Relaxed structures: Fm-3m KF(100) on P4/mbm RbAlF4(111)

4 cells of KF(100) on 1 of RbAlF4(111), with [01-1] along [1-10]; the film is strained by −3.6% and −3.8% in the plane and +1.5% along its normal. The learned potential PET-MAD placed the film on the substrate, for up to three pairs of terminations. DFT then relaxed up to 6 Å on each side of the interface, with the rest of the substrate held and the rest of the film rigid, and the same atoms of each slab alone.

The interface (12 Al, 76 F, 28 K and 12 Rb atoms), relaxed in r2SCAN+rVV10:
128
Lattice="7.1764 0 0 3.5882 7.192 0 0 0 50.4" pbc="T T F"
F 3.168 2.94 6.913
F 7.287 0.338 7.273
F 3.515 0.286 7.381
F 5.417 1.895 7.913
Rb 9.058 5.467 7.934
Al 3.567 1.844 8.203
Rb 5.392 5.494 8.171
Al 7.163 1.701 8.295
F 7.271 3.421 8.348
F 1.749 1.639 8.686
F 3.712 3.252 9.304
F 3.941 0.827 9.791
F 6.785 1.049 9.883
F 3.545 5.74 10.379
F 7.179 5.605 10.474
F 1.781 0.13 11.062
Rb 1.812 3.577 11.297
Al 7.181 7.164 11.339
Rb 5.376 3.641 11.424
Al 10.755 7.176 11.38
F 8.972 6.981 11.691
F 3.588 1.496 12.249
F 7.176 1.496 12.249
F 3.937 6.266 12.925
F 6.828 6.266 12.925
F 3.588 3.843 13.6
F 7.176 3.843 13.6
F 8.97 5.545 14.177
Rb 1.794 1.775 14.479
Rb 5.382 1.775 14.479
Al 3.588 5.371 14.479
Al 7.176 5.371 14.479
F 5.382 5.197 14.782
F 3.588 6.898 15.359
F 7.176 6.898 15.359
F 3.239 4.476 16.034
F 7.525 4.476 16.034
F 3.588 2.053 16.71
F 7.176 2.053 16.71
F 5.382 3.754 17.287
Al 3.588 3.58 17.589
Al 7.176 3.58 17.589
Rb 5.382 7.176 17.589
Rb 8.97 7.176 17.589
F 1.794 3.406 17.891
F 3.588 5.108 18.468
F 7.176 5.108 18.468
F 3.937 2.685 19.144
F 6.828 2.685 19.144
F 7.149 0.243 19.732
F 3.601 0.26 19.847
F 1.791 1.925 20.366
Rb 5.375 5.207 20.578
Al 7.185 1.721 20.672
Al 3.591 1.794 20.723
Rb 8.915 5.321 20.729
F 5.397 1.617 20.993
F 3.572 3.358 21.578
F 7.249 3.11 21.734
F 0.372 0.549 22.125
F 3.248 0.979 22.283
F 6.955 5.716 22.629
F 9.034 7.114 23.257
Al 7.21 7.075 23.742
Al 0.004 0.008 23.762
F 5.369 7.158 24.096
Rb 1.87 3.3 24.175
Rb 5.556 3.661 24.241
F 3.523 5.534 24.163
F 3.851 1.366 24.662
F 6.98 1.366 24.76
F 7.506 5.914 25.007
F 2.007 3.432 26.96
F 5.58 3.48 27.047
K 3.809 1.558 27.263
K 3.774 5.282 27.291
K 7.376 1.642 27.393
K 7.398 5.292 27.441
F 5.549 7.037 27.56
F 9.22 7.044 27.603
F 3.791 1.666 30.032
K 2.011 3.442 30.016
K 5.576 3.446 29.998
F 3.79 5.218 30.023
F 7.384 1.686 30.07
F 7.385 5.214 30.093
K 5.582 7.041 30.098
K 9.181 7.048 30.122
K 3.794 1.648 32.738
K 7.382 1.648 32.738
F 2 3.446 32.738
F 5.588 3.446 32.738
K 3.794 5.244 32.738
K 7.382 5.244 32.738
F 5.588 7.042 32.738
F 9.176 7.042 32.738
F 3.794 1.648 35.415
F 7.382 1.648 35.415
K 2 3.446 35.415
K 5.588 3.446 35.415
F 3.794 5.244 35.415
F 7.382 5.244 35.415
K 5.588 7.042 35.415
K 9.176 7.042 35.415
K 3.794 1.648 38.092
K 7.382 1.648 38.092
F 2 3.446 38.092
F 5.588 3.446 38.092
K 3.794 5.244 38.092
K 7.382 5.244 38.092
F 5.588 7.042 38.092
F 9.176 7.042 38.092
F 3.802 1.656 40.779
F 7.39 1.656 40.779
K 2.008 3.453 40.773
K 5.597 3.453 40.773
F 3.802 5.252 40.779
F 7.39 5.252 40.779
K 5.597 7.049 40.773
K 9.185 7.049 40.773
F 2 3.446 43.434
F 5.588 3.446 43.434
F 5.588 7.042 43.434
F 9.177 7.042 43.434
K 3.794 1.648 43.457
K 7.383 1.648 43.457
K 3.794 5.244 43.457
K 7.383 5.244 43.457

The strained slab of Fm-3m KF(100) alone (28 F and 28 K atoms), relaxed in r2SCAN+rVV10:
56
Lattice="7.1764 0 0 3.5882 7.192 0 0 0 30.24" pbc="T T F"
K 3.784 1.65 7.071
K 7.377 1.65 7.086
F 1.995 3.45 7.102
F 5.582 3.445 7.098
K 3.789 5.247 7.071
K 7.377 5.245 7.076
F 5.581 7.043 7.096
F 9.169 7.044 7.102
F 3.791 1.651 9.761
F 7.38 1.651 9.767
K 5.583 3.447 9.77
K 2.001 3.451 9.774
F 7.378 5.246 9.767
F 3.793 5.251 9.761
K 5.588 7.041 9.771
K 9.175 7.046 9.772
K 3.796 1.649 12.45
K 7.385 1.649 12.45
F 2.002 3.447 12.45
F 5.591 3.447 12.45
K 3.796 5.245 12.45
K 7.385 5.245 12.45
F 5.591 7.043 12.45
F 9.179 7.043 12.45
F 3.796 1.649 15.127
F 7.385 1.649 15.127
K 2.002 3.447 15.127
K 5.591 3.447 15.127
F 3.796 5.245 15.127
F 7.385 5.245 15.127
K 5.591 7.043 15.127
K 9.179 7.043 15.127
K 3.796 1.649 17.804
K 7.385 1.649 17.804
F 2.002 3.447 17.804
F 5.591 3.447 17.804
K 3.796 5.245 17.804
K 7.385 5.245 17.804
F 5.591 7.043 17.804
F 9.179 7.043 17.804
F 3.805 1.656 20.491
F 7.393 1.656 20.491
K 2.011 3.454 20.485
K 5.599 3.454 20.485
F 3.805 5.252 20.491
F 7.393 5.252 20.491
K 5.599 7.05 20.485
K 9.187 7.05 20.485
F 2.003 3.446 23.146
F 5.591 3.446 23.146
F 5.591 7.042 23.146
F 9.179 7.042 23.146
K 3.797 1.648 23.169
K 7.385 1.648 23.169
K 3.797 5.244 23.169
K 7.385 5.244 23.169
